Relaxed surfaces of ZnAlPSe (R3m)

Miller indices refer to the conventional cell with roughly a = 3.9 Å, c = 19.2 Å. A slab's termination, or an adsorbate's site, needn't be the most stable one. Unless it was free, the lattice is the bulk crystal's, which may come from another functional.

A (11-20) slab (7 Al, 7 P, 7 Se and 7 Zn atoms), relaxed in r2SCAN:
28
Lattice="6.7963 0 0 2.2654 6.4465 0 0 0 25.7115" pbc="T T F"
P 6.865 2.393 6.835
Se 4.534 5.453 6.754
Zn 0.23 0.177 7.364
Al 4.831 3.213 7.479
Zn 5.599 6.364 8.797
Al 7.848 2.999 8.869
Se 7.874 5.444 8.925
P 3.319 2.257 8.964
P 6.755 2.3 10.886
Al 4.477 2.977 10.924
Se 4.483 5.428 10.853
Zn 9.008 6.409 10.902
P 3.328 2.26 12.856
Al 1.072 3 12.856
Se 7.878 5.443 12.856
Zn 5.593 6.367 12.856
P 6.755 2.3 14.826
Al 4.477 2.977 14.787
Zn 9.008 6.409 14.81
Se 4.483 5.428 14.858
P 3.319 2.257 16.748
Al 7.848 2.999 16.843
Se 7.874 5.444 16.787
Zn 5.599 6.364 16.914
Al 4.831 3.213 18.232
Zn 0.23 0.177 18.348
P 6.865 2.393 18.877
Se 4.534 5.453 18.958

A (01-18) slab (7 Al, 7 P, 7 Se and 7 Zn atoms), relaxed in r2SCAN with the first 12 atoms held:
28
Lattice="3.9238 0 0 0 11.1208 0 0 0 25.9045" pbc="T T F"
Se 1.962 4.14 10.93
Al 0 11.076 10.91
P 1.962 9.741 10.987
Zn 0 5.619 11.055
Se 0 1.371 12.9
Al 1.962 8.307 12.88
Zn 1.962 2.85 13.025
P 0 6.972 12.957
Al 0 5.538 14.849
P 1.962 4.203 14.927
Se 1.962 9.723 14.87
Zn 0 0.081 14.995
Se 1.962 9.635 6.771
P 1.962 4.029 6.963
Zn 0 10.825 7.437
Al 0 5.094 7.558
Al 1.962 2.693 8.909
Zn 1.962 8.549 8.943
P 0 1.381 9.03
Se 0 6.992 8.972
Al 1.962 2.777 16.843
Se 0 6.982 16.842
P 0 1.469 16.87
Zn 1.962 8.516 17.085
Zn 0 5.18 18.384
Al 0 10.812 18.393
Se 1.962 3.982 18.988
P 1.962 9.764 19.035
